Relaxed structures: Mo0.75W0.25S2 on PtTe2

In the stack, the two sheets are strained by up to about 3% to share a cell.

The stack (Mo21Pt19S56Te38W7), relaxed in r2SCAN+rVV10:
141
Lattice="17.0335 0 0 8.5168 14.7515 0 0 0 23.4892" pbc="T T F"
Te 14.793 0.258 6.972
Te 8.068 1.036 6.973
Te 1.344 1.811 6.974
Te 11.655 2.588 6.97
Te 4.93 3.363 6.972
Te 15.241 4.141 6.973
Te 8.517 4.917 6.973
Te 18.826 5.695 6.969
Te 12.103 6.47 6.973
Te 5.38 7.246 6.971
Te 15.689 8.022 6.973
Te 8.964 8.8 6.972
Te 19.276 9.577 6.973
Te 12.551 10.351 6.969
Te 22.86 11.128 6.974
Te 16.136 11.904 6.973
Te 9.413 12.682 6.972
Te 19.721 13.457 6.97
Te 13 14.233 6.972
Pt -0.001 -0.001 8.409
Pt 10.31 0.777 8.402
Pt 3.587 1.551 8.406
Pt 13.895 2.33 8.404
Pt 7.172 3.105 8.407
Pt 17.484 3.884 8.405
Pt 10.759 4.658 8.405
Pt 4.033 5.435 8.402
Pt 14.344 6.211 8.408
Pt 7.619 6.988 8.406
Pt 17.931 7.764 8.404
Pt 11.207 8.541 8.404
Pt 21.517 9.316 8.407
Pt 14.79 10.092 8.405
Pt 8.067 10.87 8.406
Pt 18.378 11.646 8.406
Pt 11.654 12.42 8.401
Pt 21.962 13.2 8.405
Pt 15.241 13.976 8.408
Te 12.549 0.52 9.84
Te 5.827 1.293 9.841
Te 16.137 2.078 9.829
Te 9.411 2.841 9.836
Te 2.695 3.624 9.838
Te 13.001 4.396 9.84
Te 6.266 5.18 9.833
Te 16.586 5.955 9.839
Te 9.867 6.728 9.828
Te 20.171 7.501 9.84
Te 13.444 8.282 9.84
Te 6.727 9.063 9.838
Te 17.029 9.831 9.827
Te 10.312 10.612 9.841
Te 20.624 11.382 9.837
Te 13.893 12.167 9.837
Te 24.197 12.939 9.836
Te 17.489 13.723 9.834
Te 10.761 14.483 9.832
S 2.135 0.533 13.397
S 10.643 0.522 13.382
S 7.615 1.57 13.382
S 16.127 1.568 13.399
S 4.565 2.629 13.384
S 13.09 2.631 13.384
S 10.049 3.689 13.389
S 18.556 3.679 13.389
S 7.01 4.736 13.396
S 15.511 4.732 13.383
S 3.962 5.787 13.378
S 12.478 5.791 13.385
S 9.425 6.844 13.403
S 17.955 6.849 13.385
S 6.394 7.888 13.39
S 14.915 7.897 13.384
S 11.867 8.954 13.382
S 20.382 8.955 13.385
S 8.824 10.003 13.383
S 17.351 10.004 13.404
S 14.302 11.05 13.389
S 22.821 11.063 13.38
S 11.265 12.112 13.381
S 19.772 12.117 13.388
S 8.222 13.166 13.392
S 16.73 13.164 13.394
S 13.692 14.218 13.38
S 22.216 14.212 13.385
Mo 0.307 0.174 14.939
W 8.824 0.169 14.93
Mo 5.783 1.217 14.928
Mo 14.307 1.222 14.933
W 2.744 2.281 14.933
Mo 11.257 2.283 14.929
Mo 8.228 3.331 14.933
Mo 16.731 3.324 14.934
Mo 5.173 4.389 14.93
W 13.692 4.385 14.929
Mo 10.651 5.435 14.936
Mo 19.175 5.44 14.928
W 7.608 6.491 14.937
Mo 16.123 6.496 14.93
Mo 4.565 7.539 14.929
Mo 13.092 7.548 14.929
Mo 10.038 8.606 14.933
W 18.563 8.599 14.933
Mo 15.518 9.645 14.936
Mo 7.007 9.654 14.93
W 12.477 10.706 14.927
Mo 20.99 10.714 14.929
Mo 9.435 11.754 14.93
Mo 17.958 11.763 14.938
Mo 14.903 12.817 14.932
W 23.429 12.813 14.93
Mo 11.875 13.87 14.931
Mo 20.382 13.863 14.93
S 2.138 0.528 16.478
S 10.646 0.522 16.472
S 7.612 1.571 16.472
S 16.126 1.574 16.48
S 4.566 2.628 16.473
S 13.087 2.633 16.473
S 10.045 3.683 16.477
S 18.563 3.681 16.475
S 7.003 4.736 16.476
S 15.513 4.734 16.473
S 3.96 5.789 16.473
S 12.481 5.788 16.474
S 9.429 6.843 16.479
S 17.952 6.845 16.473
S 6.393 7.895 16.476
S 14.909 7.896 16.477
S 20.383 8.95 16.473
S 11.87 8.955 16.472
S 8.827 10.005 16.475
S 17.349 10.001 16.48
S 14.296 11.057 16.475
S 22.819 11.063 16.473
S 11.264 12.107 16.472
S 19.778 12.112 16.477
S 8.215 13.162 16.476
S 16.735 13.17 16.477
S 13.692 14.218 16.474
S 22.212 14.213 16.473
